Relaxed structures: P63/mmc Ti(0001) on P63/mmc Ho(0001)

13 cells of Ti(0001) on 9 of Ho(0001), with [52-70] along [11-20]; the film is strained by +2.1% and +2.1% in the plane and −1.3% along its normal. The learned potential PET-MAD placed the film on the substrate, for up to three pairs of terminations. DFT then relaxed up to 6 Å on each side of the interface, with the rest of the substrate held and the rest of the film rigid, and the same atoms of each slab alone.

The interface (Ho45Ti65), relaxed in r2SCAN+rVV10:
110
Lattice="10.7841 0 0 -5.3921 9.3393 0 0 0 38.4" pbc="T T F"
Ho 1.798 1.025 7.654
Ho 5.392 1.025 7.654
Ho 8.987 1.025 7.654
Ho 0 4.138 7.654
Ho 3.595 4.138 7.654
Ho 7.19 4.138 7.654
Ho -1.797 7.251 7.654
Ho 1.798 7.251 7.654
Ho 5.392 7.251 7.654
Ho 0.001 2.072 10.411
Ho 3.595 2.072 10.411
Ho 7.19 2.072 10.411
Ho -1.797 5.186 10.411
Ho 1.798 5.186 10.411
Ho 5.393 5.186 10.411
Ho -3.594 8.299 10.411
Ho 0.001 8.299 10.411
Ho 3.595 8.299 10.411
Ho 1.797 1.038 13.284
Ho 5.392 1.038 13.284
Ho 8.987 1.038 13.284
Ho 0 4.151 13.284
Ho 3.595 4.151 13.284
Ho 7.189 4.151 13.284
Ho -1.797 7.264 13.284
Ho 1.797 7.264 13.284
Ho 5.392 7.264 13.284
Ho -0.014 2.06 16.057
Ho 3.616 2.083 16.08
Ho 7.173 2.098 16.067
Ho -1.785 5.195 16.062
Ho 1.817 5.156 16.079
Ho 5.406 5.234 16.08
Ho -3.624 8.323 16.083
Ho -0.015 8.28 16.087
Ho 3.541 8.298 16.082
Ho 8.945 1.02 18.847
Ho 5.434 1.026 18.922
Ho 1.81 1.065 18.914
Ho 0.043 4.112 18.857
Ho 3.683 4.147 18.919
Ho 7.2 4.21 18.864
Ho 1.756 7.186 18.931
Ho -1.838 7.25 18.925
Ho 5.339 7.326 18.925
Ti 2.269 5.009 21.5
Ti 5.25 5.609 21.495
Ti 3.236 7.868 21.521
Ti -1.799 9.272 21.526
Ti 4.425 2.718 21.615
Ti 0.184 7.143 21.621
Ti -4.626 8.61 21.612
Ti 6.53 0.602 21.655
Ti 9.479 1.393 21.672
Ti 1.522 2.146 21.663
Ti 7.303 3.415 21.661
Ti -0.643 4.294 21.673
Ti -2.68 6.375 21.656
Ti 8.189 0.137 23.788
Ti 0.288 0.888 23.832
Ti 3.179 1.587 23.808
Ti 6.07 2.308 23.832
Ti 8.978 3.042 23.816
Ti 1.111 3.82 23.787
Ti 3.97 4.488 23.759
Ti 6.859 5.171 23.783
Ti -0.983 5.928 23.835
Ti 1.95 6.661 23.767
Ti 4.859 7.325 23.763
Ti -3.026 8.089 23.809
Ti -0.165 8.797 23.81
Ti 6.498 0.651 26.088
Ti 9.402 1.369 26.088
Ti 1.521 2.088 26.088
Ti 4.424 2.806 26.088
Ti 7.328 3.524 26.088
Ti -0.553 4.243 26.088
Ti 2.351 4.961 26.088
Ti 5.254 5.68 26.088
Ti -2.627 6.398 26.088
Ti 0.277 7.116 26.088
Ti 3.18 7.835 26.088
Ti -4.701 8.553 26.088
Ti -1.797 9.272 26.088
Ti 8.16 0.172 28.417
Ti 0.279 0.89 28.417
Ti 3.183 1.609 28.417
Ti 6.086 2.327 28.417
Ti 8.989 3.046 28.417
Ti 1.109 3.764 28.417
Ti 4.012 4.482 28.417
Ti 6.916 5.201 28.417
Ti -0.965 5.919 28.417
Ti 1.938 6.638 28.417
Ti 4.842 7.356 28.417
Ti -3.039 8.074 28.417
Ti -0.136 8.793 28.417
Ti 6.499 0.645 30.559
Ti 9.402 1.364 30.559
Ti 1.521 2.082 30.559
Ti 4.425 2.8 30.559
Ti 7.328 3.519 30.559
Ti -0.552 4.237 30.559
Ti 2.351 4.956 30.559
Ti 5.254 5.674 30.559
Ti -2.626 6.393 30.559
Ti 0.277 7.111 30.559
Ti 3.18 7.829 30.559
Ti -4.7 8.548 30.559
Ti -1.797 9.266 30.559

The strained slab of P63/mmc Ti(0001) alone (Ti65), relaxed in r2SCAN+rVV10:
65
Lattice="10.7841 0 0 -5.3921 9.3393 0 0 0 22.4" pbc="T T F"
Ti 6.486 0.651 6.759
Ti 9.392 1.37 6.763
Ti 1.507 2.086 6.76
Ti 4.413 2.806 6.761
Ti 7.317 3.525 6.761
Ti -0.566 4.243 6.759
Ti 2.339 4.961 6.761
Ti 5.242 5.679 6.761
Ti -2.64 6.397 6.759
Ti 0.265 7.118 6.762
Ti 3.167 7.833 6.76
Ti -4.713 8.555 6.759
Ti -1.809 9.272 6.761
Ti 8.146 0.172 8.878
Ti 0.268 0.889 8.881
Ti 3.169 1.61 8.878
Ti 6.074 2.327 8.879
Ti 8.977 3.046 8.88
Ti 1.095 3.764 8.878
Ti 4 4.483 8.879
Ti 6.903 5.201 8.879
Ti -0.979 5.92 8.878
Ti 1.926 6.637 8.879
Ti 4.83 7.357 8.878
Ti -3.052 8.074 8.877
Ti -0.148 8.794 8.88
Ti 6.5 0.647 11.2
Ti 9.403 1.366 11.2
Ti 1.522 2.084 11.2
Ti 4.426 2.802 11.2
Ti 7.329 3.521 11.2
Ti -0.552 4.239 11.2
Ti 2.352 4.958 11.2
Ti 5.255 5.676 11.2
Ti -2.625 6.394 11.2
Ti 0.278 7.113 11.2
Ti 3.181 7.831 11.2
Ti -4.699 8.55 11.2
Ti -1.796 9.268 11.2
Ti 8.161 0.168 13.529
Ti 0.28 0.887 13.529
Ti 3.184 1.605 13.529
Ti 6.087 2.324 13.529
Ti 8.991 3.042 13.529
Ti 1.11 3.76 13.529
Ti 4.013 4.479 13.529
Ti 6.917 5.197 13.529
Ti -0.964 5.916 13.529
Ti 1.94 6.634 13.529
Ti 4.843 7.352 13.529
Ti -3.038 8.071 13.529
Ti -0.134 8.789 13.529
Ti 6.5 0.642 15.671
Ti 9.403 1.36 15.671
Ti 1.523 2.078 15.671
Ti 4.426 2.797 15.671
Ti 7.329 3.515 15.671
Ti -0.551 4.234 15.671
Ti 2.352 4.952 15.671
Ti 5.256 5.67 15.671
Ti -2.625 6.389 15.671
Ti 0.278 7.107 15.671
Ti 3.182 7.826 15.671
Ti -4.699 8.544 15.671
Ti -1.796 9.263 15.671
